Relaxed structures from a DFT study of these cases:
- Al vacancy in Al3Y (P63/mmc)
- Y vacancy in Al3Y (P63/mmc)
- interstitial Y in Al3Y (P63/mmc)
- interstitial Al in Al3Y (P63/mmc)
- Y on Al's site in Al3Y (P63/mmc)
- Al on Y's site in Al3Y (P63/mmc)

They can include metastable forms and reference structures, such as a clean host or a free molecule. Learned potentials proposed many of the starting structures, and made any amorphous part.

A periodic cell (Al216Y71), relaxed in r2SCAN:
287
Lattice="0 0 18.274 18.8951 0 0 -9.4475 16.3636 0" pbc="T T T"
Al 4.934 0.788 1.142
Al 7.674 0.789 1.142
Al 11.221 0.789 1.142
Al 13.961 0.788 1.142
Al 1.372 0.955 1.142
Al 17.523 0.955 1.142
Y 6.265 3.636 1.142
Y 12.63 3.636 1.142
Al 3.008 3.789 1.142
Al 15.887 3.789 1.142
Al 9.448 3.86 1.142
Al -1.636 6.165 1.142
Al 1.636 6.165 1.142
Al 4.429 6.194 1.142
Al 8.075 6.237 1.142
Al 10.82 6.237 1.142
Al 14.466 6.194 1.142
Y -3.132 9.063 1.142
Y 3.132 9.063 1.142
Y 9.448 9.091 1.142
Al 0 9.334 1.142
Al 6.29 9.329 1.142
Al 12.605 9.329 1.142
Al -4.917 11.707 1.142
Al -1.371 11.706 1.142
Al 1.371 11.706 1.142
Al 4.917 11.707 1.142
Al 7.662 11.706 1.142
Al 11.233 11.706 1.142
Y 0 14.545 1.142
Y -6.314 14.574 1.142
Y 6.314 14.574 1.142
Al -3.145 14.778 1.142
Al 3.145 14.778 1.142
Al 9.448 14.885 1.142
Al 6.309 1.578 3.424
Al 12.587 1.578 3.424
Al 0 1.806 3.366
Y 9.448 1.813 3.429
Al -1.585 4.552 3.366
Al 1.585 4.552 3.366
Al 4.442 4.63 3.414
Al 14.453 4.63 3.414
Al 8.073 4.655 3.42
Al 10.822 4.655 3.42
Al -3.082 6.986 3.414
Al 3.082 6.986 3.414
Al 9.448 7.034 3.42
Y 6.261 7.251 3.404
Y 12.635 7.251 3.404
Al -4.919 10.118 3.42
Al -1.371 10.129 3.424
Al 1.371 10.129 3.424
Al 4.919 10.118 3.42
Al 7.666 10.12 3.42
Al 11.229 10.12 3.42
Al -6.293 12.499 3.42
Al 0 12.502 3.428
Al 6.293 12.499 3.42
Y -3.145 12.73 3.429
Y 3.145 12.73 3.429
Y 9.448 12.771 3.404
Al -4.51 15.566 3.424
Al -1.77 15.567 3.428
Al 1.77 15.567 3.428
Al 4.51 15.566 3.424
Al -8.087 15.656 3.414
Al 8.087 15.656 3.414
Y 3.186 1.797 3.465
Y 15.709 1.797 3.465
Y 0 7.315 3.465
Al 1.357 0.811 5.708
Al 4.943 0.783 5.718
Al 7.675 0.791 5.715
Al 11.221 0.791 5.715
Al 13.952 0.783 5.718
Al 17.538 0.811 5.708
Y 6.283 3.636 5.696
Y 12.612 3.636 5.696
Al 3.125 3.874 5.708
Al 9.448 3.869 5.707
Al 15.77 3.874 5.708
Al -1.769 6.224 5.708
Al 1.769 6.224 5.708
Al 4.5 6.235 5.699
Al 8.075 6.246 5.698
Al 10.82 6.246 5.698
Al 14.395 6.235 5.699
Y -3.141 9.077 5.696
Y 3.141 9.077 5.696
Y 9.448 9.091 5.702
Al 0 9.344 5.718
Al 6.297 9.325 5.698
Al 12.598 9.325 5.698
Al -4.926 11.702 5.707
Al -1.373 11.706 5.715
Al 1.373 11.706 5.715
Al 4.926 11.702 5.707
Al 7.67 11.702 5.698
Al 11.225 11.702 5.698
Y 0 14.545 5.72
Y -6.306 14.559 5.696
Y 6.306 14.559 5.696
Al -3.146 14.776 5.715
Al 3.146 14.776 5.715
Al 9.448 14.804 5.699
Y 0 3.636 5.808
Al 0 1.56 8.013
Al 6.297 1.587 7.995
Al 12.598 1.587 7.995
Y 3.146 1.82 7.988
Y 9.448 1.82 8
Y 15.749 1.82 7.988
Al -1.798 4.675 8.013
Al 1.798 4.675 8.013
Al 4.525 4.665 7.991
Al 8.074 4.665 7.987
Al 10.821 4.665 7.987
Al 14.37 4.665 7.991
Al -3.153 7.041 7.991
Al 3.153 7.041 7.991
Al 9.448 7.038 7.988
Y 0 7.269 7.988
Y 6.3 7.273 7.985
Y 12.595 7.273 7.985
Al -4.927 10.115 7.987
Al -1.374 10.114 7.995
Al 1.374 10.114 7.995
Al 4.927 10.115 7.987
Al 7.67 10.117 7.988
Al 11.225 10.117 7.988
Al -6.301 12.494 7.987
Al 0 12.491 7.997
Al 6.301 12.494 7.987
Y -3.151 12.726 8
Y 3.151 12.726 8
Y 9.448 12.726 7.985
Al -8.076 15.567 7.991
Al -4.524 15.571 7.995
Al -1.779 15.573 7.997
Al 1.779 15.573 7.997
Al 4.524 15.571 7.995
Al 8.076 15.567 7.991
Al 1.376 0.782 10.279
Al 4.921 0.795 10.279
Al 7.665 0.793 10.279
Al 11.23 0.793 10.279
Al 13.974 0.795 10.279
Al 17.519 0.782 10.279
Y 0 3.636 10.279
Y 6.303 3.639 10.279
Y 12.592 3.639 10.279
Al 3.16 3.872 10.279
Al 9.448 3.88 10.279
Al 15.735 3.872 10.279
Al 4.526 6.249 10.279
Al 14.37 6.249 10.279
Al -1.784 6.255 10.279
Al 1.784 6.255 10.279
Al 8.075 6.25 10.279
Al 10.82 6.25 10.279
Y -3.154 9.093 10.279
Y 3.154 9.093 10.279
Y 9.448 9.091 10.279
Al 0 9.319 10.279
Al 6.301 9.323 10.279
Al 12.594 9.323 10.279
Al -4.935 11.696 10.279
Al -1.37 11.696 10.279
Al 1.37 11.696 10.279
Al 4.935 11.696 10.279
Al 7.674 11.699 10.279
Al 11.221 11.699 10.279
Y -6.298 14.54 10.279
Y 0 14.545 10.279
Y 6.299 14.54 10.279
Al -3.152 14.784 10.279
Al 3.152 14.784 10.279
Al 9.448 14.774 10.279
Al 0 1.56 12.545
Al -1.798 4.675 12.545
Al 1.798 4.675 12.545
Al 6.297 1.587 12.564
Al 12.598 1.587 12.564
Y 3.146 1.82 12.57
Y 9.448 1.82 12.558
Y 15.749 1.82 12.57
Al 4.525 4.665 12.567
Al 8.074 4.665 12.571
Al 10.821 4.665 12.571
Al 14.37 4.665 12.567
Al -3.153 7.041 12.567
Al 3.153 7.041 12.567
Al 9.448 7.038 12.57
Y 0 7.269 12.57
Y 6.3 7.273 12.573
Y 12.595 7.273 12.573
Al -4.927 10.115 12.571
Al -1.374 10.114 12.564
Al 1.374 10.114 12.564
Al 4.927 10.115 12.571
Al 7.67 10.117 12.57
Al 11.225 10.117 12.57
Al -6.301 12.494 12.571
Al 0 12.491 12.561
Al 6.301 12.494 12.571
Y -3.151 12.726 12.558
Y 3.151 12.726 12.558
Y 9.448 12.726 12.573
Al -8.076 15.567 12.567
Al -4.524 15.571 12.564
Al -1.779 15.573 12.561
Al 1.779 15.573 12.561
Al 4.524 15.571 12.564
Al 8.076 15.567 12.567
Al 4.943 0.783 14.84
Al 7.675 0.791 14.844
Al 11.221 0.791 14.844
Al 13.952 0.783 14.84
Y 0 3.636 14.751
Al 0 9.344 14.84
Al -1.373 11.706 14.844
Al 1.373 11.706 14.844
Y 0 14.545 14.839
Al -3.146 14.776 14.844
Al 3.146 14.776 14.844
Al 1.357 0.811 14.851
Al 17.538 0.811 14.851
Y 6.283 3.636 14.862
Y 12.612 3.636 14.862
Al 3.125 3.874 14.851
Al 9.448 3.869 14.852
Al 15.77 3.874 14.851
Al -1.769 6.224 14.851
Al 1.769 6.224 14.851
Al 4.5 6.235 14.86
Al 8.075 6.246 14.861
Al 10.82 6.246 14.861
Al 14.395 6.235 14.86
Y -3.141 9.077 14.862
Y 3.141 9.077 14.862
Y 9.448 9.091 14.856
Al 6.297 9.325 14.861
Al 12.598 9.325 14.861
Al -4.926 11.702 14.852
Al 4.926 11.702 14.852
Al 7.67 11.702 14.861
Al 11.225 11.702 14.861
Y -6.306 14.559 14.862
Y 6.306 14.559 14.862
Al 9.448 14.804 14.86
Al 6.309 1.578 17.134
Al 12.587 1.578 17.134
Y 3.186 1.797 17.093
Y 9.448 1.813 17.129
Y 15.709 1.797 17.093
Al 4.442 4.63 17.145
Al 14.453 4.63 17.145
Al 8.073 4.655 17.138
Al 10.822 4.655 17.138
Al -3.082 6.986 17.145
Al 3.082 6.986 17.145
Al 9.448 7.034 17.138
Y 0 7.315 17.093
Al -4.919 10.118 17.138
Al -1.371 10.129 17.134
Al 1.371 10.129 17.134
Al 4.919 10.118 17.138
Al 7.666 10.12 17.138
Al 11.229 10.12 17.138
Al -6.293 12.499 17.138
Al 0 12.502 17.13
Al 6.293 12.499 17.138
Y -3.145 12.73 17.129
Y 3.145 12.73 17.129
Al -4.51 15.566 17.134
Al -1.77 15.567 17.13
Al 1.77 15.567 17.13
Al 4.51 15.566 17.134
Al -8.087 15.656 17.145
Al 8.087 15.656 17.145
Al 0 1.806 17.192
Al -1.585 4.552 17.192
Al 1.585 4.552 17.192
Y 6.261 7.251 17.154
Y 12.635 7.251 17.154
Y 9.448 12.771 17.154

A periodic cell (Al215Y72), relaxed in r2SCAN:
287
Lattice="0 0 18.274 18.8951 0 0 -9.4475 16.3636 0" pbc="T T T"
Al 4.94 0.786 1.142
Al 7.68 0.789 1.138
Al 11.215 0.789 1.138
Al 13.955 0.786 1.142
Y 6.296 3.631 1.142
Y 12.599 3.631 1.142
Al 3.146 3.864 1.148
Al 9.448 3.871 1.139
Al 15.749 3.864 1.148
Al -1.774 6.243 1.143
Al 1.774 6.243 1.143
Al 4.524 6.247 1.139
Al 8.075 6.247 1.141
Al 10.82 6.247 1.141
Al 14.371 6.247 1.139
Y -3.149 9.09 1.14
Y 3.149 9.09 1.14
Y 9.448 9.095 1.144
Al 0 9.325 1.143
Al 6.3 9.332 1.142
Al 12.595 9.332 1.142
Al -4.926 11.706 1.144
Al -1.371 11.698 1.141
Al 1.371 11.698 1.141
Al 4.926 11.706 1.144
Al 7.669 11.709 1.143
Al 11.226 11.709 1.143
Y 0 14.537 1.137
Y -6.294 14.554 1.144
Y 6.294 14.554 1.144
Al -3.142 14.777 1.142
Al 3.142 14.777 1.142
Al 9.448 14.793 1.144
Al 1.359 0.8 1.162
Al 17.536 0.8 1.162
Y 0 3.628 1.174
Al 6.317 1.577 3.426
Al 12.578 1.577 3.426
Y 3.195 1.814 3.426
Y 9.448 1.822 3.426
Y 15.7 1.814 3.426
Al -1.794 4.664 3.426
Al 1.794 4.664 3.426
Al 4.527 4.666 3.426
Al 8.076 4.661 3.426
Al 10.819 4.661 3.426
Al 14.368 4.666 3.426
Al -3.149 7.038 3.426
Al 3.149 7.038 3.426
Al 9.448 7.036 3.426
Y 0 7.279 3.426
Y 6.299 7.275 3.426
Y 12.596 7.275 3.426
Al -4.927 10.121 3.426
Al -1.37 10.115 3.426
Al 1.37 10.115 3.426
Al 4.927 10.121 3.426
Al 7.669 10.133 3.426
Al 11.226 10.133 3.426
Al -6.295 12.511 3.426
Al 0 12.49 3.426
Al 6.295 12.511 3.426
Y -3.145 12.725 3.426
Y 3.145 12.725 3.426
Y 9.448 12.776 3.426
Al -8.067 15.646 3.426
Al -4.515 15.568 3.426
Al -1.765 15.566 3.426
Al 1.765 15.566 3.426
Al 4.515 15.568 3.426
Al 8.067 15.646 3.426
Al 1.359 0.8 5.691
Al 4.94 0.786 5.711
Al 7.68 0.789 5.714
Al 11.215 0.789 5.714
Al 13.955 0.786 5.711
Al 17.536 0.8 5.691
Y 0 3.628 5.679
Y 6.296 3.631 5.711
Y 12.599 3.631 5.711
Al 3.146 3.864 5.705
Al 9.448 3.871 5.714
Al 15.749 3.864 5.705
Al -1.774 6.243 5.71
Al 1.774 6.243 5.71
Al 4.524 6.247 5.714
Al 8.075 6.247 5.711
Al 10.82 6.247 5.711
Al 14.371 6.247 5.714
Y -3.149 9.09 5.713
Y 3.149 9.09 5.713
Y 9.448 9.095 5.709
Al 0 9.325 5.71
Al 6.3 9.332 5.711
Al 12.595 9.332 5.711
Al -4.926 11.706 5.709
Al -1.371 11.698 5.712
Al 1.371 11.698 5.712
Al 4.926 11.706 5.709
Al 7.669 11.709 5.71
Al 11.226 11.709 5.71
Y 0 14.537 5.716
Y -6.294 14.554 5.708
Y 6.294 14.554 5.708
Al -3.142 14.777 5.711
Al 3.142 14.777 5.711
Al 9.448 14.793 5.709
Al 0 1.584 7.984
Al 6.302 1.581 7.997
Al 12.593 1.581 7.997
Y 3.153 1.812 7.991
Y 9.448 1.819 8.001
Y 15.742 1.812 7.991
Al -1.768 4.651 7.981
Al 1.768 4.651 7.981
Al 4.518 4.66 7.992
Al 8.076 4.664 7.996
Al 10.819 4.664 7.996
Al 14.377 4.66 7.992
Al -3.149 7.03 7.992
Al 3.149 7.03 7.992
Al 9.448 7.04 7.994
Y 0 7.272 7.996
Y 6.299 7.278 7.997
Y 12.596 7.278 7.997
Al -4.928 10.121 7.994
Al -1.371 10.116 7.996
Al 1.371 10.116 7.996
Al 4.928 10.121 7.994
Al 7.67 10.122 7.994
Al 11.225 10.122 7.994
Al -6.298 12.498 7.993
Al 0 12.489 7.999
Al 6.298 12.498 7.993
Y -3.146 12.726 7.997
Y 3.146 12.726 7.997
Y 9.448 12.731 7.994
Al -8.08 15.584 7.976
Al -4.517 15.568 7.996
Al -1.774 15.569 7.999
Al 1.774 15.569 7.999
Al 4.517 15.568 7.996
Al 8.08 15.584 7.976
Al 1.367 0.794 10.277
Al 4.926 0.79 10.279
Al 7.669 0.789 10.281
Al 11.226 0.789 10.281
Al 13.969 0.79 10.279
Al 17.528 0.794 10.277
Y 0 3.632 10.276
Y 6.297 3.634 10.278
Y 12.598 3.634 10.278
Al 3.147 3.867 10.275
Al 9.448 3.873 10.281
Al 15.748 3.867 10.275
Al -1.778 6.239 10.276
Al 1.778 6.239 10.276
Al 4.519 6.241 10.279
Al 8.076 6.248 10.28
Al 10.819 6.248 10.28
Al 14.376 6.241 10.279
Y -3.15 9.087 10.276
Y 3.15 9.087 10.276
Y 9.448 9.096 10.279
Al 0 9.324 10.28
Al 6.3 9.33 10.28
Al 12.596 9.33 10.28
Al -4.927 11.705 10.279
Al -1.371 11.697 10.28
Al 1.371 11.697 10.28
Al 4.927 11.705 10.279
Al 7.668 11.705 10.279
Al 11.227 11.705 10.279
Y 0 14.542 10.284
Y -6.304 14.552 10.275
Y 6.304 14.552 10.275
Al -3.151 14.779 10.28
Al 3.151 14.779 10.28
Al 9.448 14.795 10.27
Al 0 1.583 12.563
Al 6.296 1.583 12.563
Al 12.6 1.583 12.563
Y 3.146 1.815 12.563
Y 9.448 1.818 12.563
Y 15.749 1.815 12.563
Al -1.778 4.657 12.563
Al 1.778 4.657 12.563
Al 4.519 4.659 12.563
Al 8.076 4.664 12.563
Al 10.819 4.664 12.563
Al 14.376 4.659 12.563
Al -3.147 7.033 12.563
Al 3.147 7.033 12.563
Al 9.448 7.039 12.563
Y 0 7.267 12.563
Y 6.296 7.273 12.563
Y 12.599 7.273 12.563
Al -4.927 10.12 12.563
Al -1.373 10.112 12.563
Al 1.373 10.112 12.563
Al 4.927 10.12 12.563
Al 7.67 10.122 12.563
Al 11.225 10.122 12.563
Al -6.298 12.499 12.563
Al 0 12.487 12.563
Al 6.298 12.499 12.563
Y -3.147 12.727 12.563
Y 3.147 12.727 12.563
Y 9.448 12.737 12.563
Al -8.083 15.577 12.563
Al -4.525 15.57 12.563
Al -1.78 15.571 12.563
Al 1.78 15.571 12.563
Al 4.525 15.57 12.563
Al 8.083 15.577 12.563
Al 4.926 0.79 14.848
Al 7.669 0.789 14.845
Al 11.226 0.789 14.845
Al 13.969 0.79 14.848
Y 6.297 3.634 14.849
Y 12.598 3.634 14.849
Al 9.448 3.873 14.846
Al 4.519 6.241 14.847
Al 8.076 6.248 14.847
Al 10.819 6.248 14.847
Al 14.376 6.241 14.847
Y 9.448 9.096 14.848
Al 0 9.324 14.847
Al 6.3 9.33 14.846
Al 12.596 9.33 14.846
Al -4.927 11.705 14.847
Al -1.371 11.697 14.847
Al 1.371 11.697 14.847
Al 4.927 11.705 14.847
Al 7.668 11.705 14.848
Al 11.227 11.705 14.848
Y 0 14.542 14.843
Al -3.151 14.779 14.847
Al 3.151 14.779 14.847
Al 1.367 0.794 14.85
Al 17.528 0.794 14.85
Y 0 3.632 14.851
Al 3.147 3.867 14.851
Al 15.748 3.867 14.851
Al -1.778 6.239 14.85
Al 1.778 6.239 14.85
Y -3.15 9.087 14.85
Y 3.15 9.087 14.85
Y -6.304 14.552 14.852
Y 6.304 14.552 14.852
Al 9.448 14.795 14.857
Al 0 1.584 17.143
Al 6.302 1.581 17.13
Al 12.593 1.581 17.13
Y 3.153 1.812 17.135
Y 9.448 1.819 17.126
Y 15.742 1.812 17.135
Al -1.768 4.651 17.146
Al 1.768 4.651 17.146
Al 4.518 4.66 17.135
Al 8.076 4.664 17.131
Al 10.819 4.664 17.131
Al 14.377 4.66 17.135
Al -3.149 7.03 17.135
Al 3.149 7.03 17.135
Al 9.448 7.04 17.132
Y 0 7.272 17.13
Y 6.299 7.278 17.13
Y 12.596 7.278 17.13
Al -4.928 10.121 17.132
Al -1.371 10.116 17.131
Al 1.371 10.116 17.131
Al 4.928 10.121 17.132
Al 7.67 10.122 17.133
Al 11.225 10.122 17.133
Al -6.298 12.498 17.134
Al 0 12.489 17.128
Al 6.298 12.498 17.134
Y -3.146 12.726 17.13
Y 3.146 12.726 17.13
Y 9.448 12.731 17.133
Al -4.517 15.568 17.131
Al -1.774 15.569 17.128
Al 1.774 15.569 17.128
Al 4.517 15.568 17.131
Al -8.08 15.584 17.151
Al 8.08 15.584 17.151

A periodic cell (Al215Y73), relaxed in r2SCAN:
288
Lattice="0 0 18.274 18.8951 0 0 -9.4475 16.3636 0" pbc="T T T"
Y 0 3.747 0.924
Al 1.41 0.815 1.098
Al 4.946 0.772 1.119
Al 7.684 0.78 1.134
Al 11.211 0.78 1.134
Al 13.949 0.772 1.119
Al 17.485 0.815 1.098
Y 6.295 3.626 1.149
Y 12.6 3.626 1.149
Al 3.152 3.878 1.127
Al 9.448 3.865 1.138
Al 15.743 3.878 1.127
Al 8.075 6.239 1.143
Al 10.82 6.239 1.143
Al -1.795 6.269 1.129
Al 1.795 6.269 1.129
Al 4.537 6.257 1.132
Al 14.358 6.257 1.132
Y -3.151 9.095 1.142
Y 3.151 9.095 1.142
Y 9.448 9.083 1.141
Al 0 9.322 1.136
Al 6.303 9.325 1.144
Al 12.592 9.325 1.144
Al -4.927 11.697 1.142
Al -1.371 11.696 1.14
Al 1.371 11.696 1.14
Al 4.927 11.697 1.142
Al 7.671 11.702 1.145
Al 11.224 11.702 1.145
Y -6.288 14.533 1.14
Y 0 14.532 1.134
Y 6.288 14.533 1.14
Al -3.14 14.767 1.138
Al 3.14 14.767 1.138
Al 9.448 14.81 1.168
Al 6.33 1.557 3.426
Al 12.565 1.557 3.426
Y 3.285 1.812 3.426
Y 9.448 1.813 3.426
Y 15.61 1.812 3.426
Y 0 1.998 3.426
Al -1.756 4.661 3.426
Al 1.756 4.661 3.426
Al 4.507 4.672 3.426
Al 8.081 4.656 3.426
Al 10.814 4.656 3.426
Al 14.388 4.672 3.426
Al -3.14 7.042 3.426
Al 3.14 7.042 3.426
Al 9.448 7.031 3.426
Y 0 7.288 3.426
Y 6.297 7.264 3.426
Y 12.598 7.264 3.426
Al -4.929 10.112 3.426
Al -1.368 10.114 3.426
Al 1.368 10.114 3.426
Al 4.929 10.112 3.426
Al 7.672 10.115 3.426
Al 11.223 10.115 3.426
Al -6.296 12.489 3.426
Al 0 12.49 3.426
Al 6.296 12.489 3.426
Y -3.148 12.717 3.426
Y 3.148 12.717 3.426
Y 9.448 12.755 3.426
Al -8.059 15.633 3.426
Al -4.513 15.551 3.426
Al -1.761 15.55 3.426
Al 1.761 15.55 3.426
Al 4.513 15.551 3.426
Al 8.059 15.633 3.426
Al 4.946 0.772 5.733
Al 7.684 0.78 5.718
Al 11.211 0.78 5.718
Al 13.949 0.772 5.733
Y 6.295 3.626 5.703
Y 12.6 3.626 5.703
Al 3.152 3.878 5.726
Al 9.448 3.865 5.714
Al 15.743 3.878 5.726
Al 8.075 6.239 5.71
Al 10.82 6.239 5.71
Al -1.795 6.269 5.724
Al 1.795 6.269 5.724
Al 4.537 6.257 5.721
Al 14.358 6.257 5.721
Y -3.151 9.095 5.711
Y 3.151 9.095 5.711
Y 9.448 9.083 5.712
Al 0 9.322 5.716
Al 6.303 9.325 5.709
Al 12.592 9.325 5.709
Al -4.927 11.697 5.711
Al -1.371 11.696 5.713
Al 1.371 11.696 5.713
Al 4.927 11.697 5.711
Al 7.671 11.702 5.708
Al 11.224 11.702 5.708
Y -6.288 14.533 5.713
Y 0 14.532 5.719
Y 6.288 14.533 5.713
Al -3.14 14.767 5.715
Al 3.14 14.767 5.715
Al 9.448 14.81 5.685
Al 1.41 0.815 5.755
Al 17.485 0.815 5.755
Y 0 3.747 5.929
Al 6.309 1.579 8.002
Al 12.586 1.579 8.002
Y 3.168 1.828 8.031
Y 9.448 1.815 8.002
Y 15.727 1.828 8.031
Al -1.844 4.699 8.039
Al 1.844 4.699 8.039
Al 4.556 4.676 8.004
Al 8.073 4.658 7.994
Al 10.822 4.658 7.994
Al 14.339 4.676 8.004
Al 9.448 7.031 7.995
Al -3.179 7.063 8.005
Al 3.179 7.063 8.005
Y 0 7.261 8.01
Y 6.317 7.286 7.999
Y 12.578 7.286 7.999
Al -4.929 10.116 7.998
Al -1.373 10.113 8
Al 1.373 10.113 8
Al 4.929 10.116 7.998
Al 7.674 10.123 7.993
Al 11.221 10.123 7.993
Al -6.298 12.492 7.994
Al 0 12.486 7.999
Al 6.298 12.492 7.994
Y -3.149 12.721 7.997
Y 3.149 12.721 7.997
Y 9.448 12.734 7.988
Al -8.076 15.58 7.984
Al -4.513 15.565 8.003
Al -1.772 15.562 8
Al 1.772 15.562 8
Al 4.513 15.565 8.003
Al 8.076 15.58 7.984
Al 0 1.573 8.051
Al 1.371 0.796 10.295
Al 4.938 0.785 10.287
Al 7.677 0.782 10.283
Al 11.219 0.782 10.283
Al 13.957 0.785 10.287
Al 17.524 0.796 10.295
Y 6.308 3.629 10.289
Y 12.587 3.629 10.289
Y 0 3.66 10.27
Al 3.169 3.887 10.297
Al 9.448 3.873 10.281
Al 15.726 3.887 10.297
Al 8.078 6.245 10.281
Al 10.817 6.245 10.281
Al -1.799 6.267 10.294
Al 1.799 6.267 10.294
Al 4.544 6.26 10.283
Al 14.352 6.26 10.283
Y -3.156 9.104 10.288
Y 3.156 9.104 10.288
Y 9.448 9.092 10.276
Al 0 9.325 10.281
Al 6.306 9.336 10.281
Al 12.589 9.336 10.281
Al -4.933 11.708 10.28
Al -1.37 11.7 10.281
Al 1.37 11.7 10.281
Al 4.933 11.708 10.28
Al 7.675 11.71 10.278
Al 11.22 11.71 10.278
Y 0 14.537 10.282
Y -6.302 14.552 10.274
Y 6.302 14.552 10.274
Al -3.146 14.771 10.282
Al 3.146 14.771 10.282
Al 9.448 14.79 10.274
Al 0 1.599 12.563
Al 6.305 1.573 12.563
Al 12.59 1.573 12.563
Y 3.159 1.823 12.563
Y 9.448 1.818 12.563
Y 15.737 1.823 12.563
Al -1.783 4.67 12.563
Al 1.783 4.67 12.563
Al 4.536 4.675 12.563
Al 8.079 4.666 12.563
Al 10.816 4.666 12.563
Al 14.359 4.675 12.563
Al -3.164 7.048 12.563
Al 3.164 7.048 12.563
Al 9.448 7.041 12.563
Y 0 7.276 12.563
Y 6.313 7.286 12.563
Y 12.582 7.286 12.563
Al -4.939 10.127 12.563
Al -1.369 10.12 12.563
Al 1.369 10.12 12.563
Al 4.939 10.127 12.563
Al 7.68 10.128 12.563
Al 11.216 10.128 12.563
Al -6.305 12.504 12.563
Al 0 12.492 12.563
Al 6.305 12.504 12.563
Y -3.15 12.722 12.563
Y 3.15 12.722 12.563
Y 9.448 12.738 12.563
Al -8.083 15.576 12.563
Al -4.521 15.564 12.563
Al -1.775 15.562 12.563
Al 1.775 15.562 12.563
Al 4.521 15.564 12.563
Al 8.083 15.576 12.563
Al 1.371 0.796 14.832
Al 4.938 0.785 14.84
Al 7.677 0.782 14.844
Al 11.219 0.782 14.844
Al 13.957 0.785 14.84
Al 17.524 0.796 14.832
Y 6.308 3.629 14.838
Y 12.587 3.629 14.838
Al 3.169 3.887 14.83
Al 9.448 3.873 14.846
Al 15.726 3.887 14.83
Al 8.078 6.245 14.845
Al 10.817 6.245 14.845
Al -1.799 6.267 14.832
Al 1.799 6.267 14.832
Al 4.544 6.26 14.844
Al 14.352 6.26 14.844
Y -3.156 9.104 14.839
Y 3.156 9.104 14.839
Al 0 9.325 14.846
Al 6.306 9.336 14.846
Al 12.589 9.336 14.846
Al -4.933 11.708 14.847
Al -1.37 11.7 14.846
Al 1.37 11.7 14.846
Al 4.933 11.708 14.847
Al 7.675 11.71 14.849
Al 11.22 11.71 14.849
Y 0 14.537 14.845
Al -3.146 14.771 14.845
Al 3.146 14.771 14.845
Y 0 3.66 14.856
Y 9.448 9.092 14.85
Y -6.302 14.552 14.853
Y 6.302 14.552 14.853
Al 9.448 14.79 14.853
Al 0 1.573 17.076
Al 6.309 1.579 17.125
Al 12.586 1.579 17.125
Y 3.168 1.828 17.096
Y 9.448 1.815 17.125
Y 15.727 1.828 17.096
Al -1.844 4.699 17.088
Al 1.844 4.699 17.088
Al 4.556 4.676 17.123
Al 8.073 4.658 17.133
Al 10.822 4.658 17.133
Al 14.339 4.676 17.123
Al 9.448 7.031 17.132
Al -3.179 7.063 17.122
Al 3.179 7.063 17.122
Y 0 7.261 17.117
Y 6.317 7.286 17.127
Y 12.578 7.286 17.127
Al -4.929 10.116 17.129
Al -1.373 10.113 17.127
Al 1.373 10.113 17.127
Al 4.929 10.116 17.129
Al 7.674 10.123 17.134
Al 11.221 10.123 17.134
Al -6.298 12.492 17.133
Al 0 12.486 17.128
Al 6.298 12.492 17.133
Y -3.149 12.721 17.13
Y 3.149 12.721 17.13
Y 9.448 12.734 17.139
Al -8.076 15.58 17.143
Al -4.513 15.565 17.124
Al -1.772 15.562 17.127
Al 1.772 15.562 17.127
Al 4.513 15.565 17.124
Al 8.076 15.58 17.143
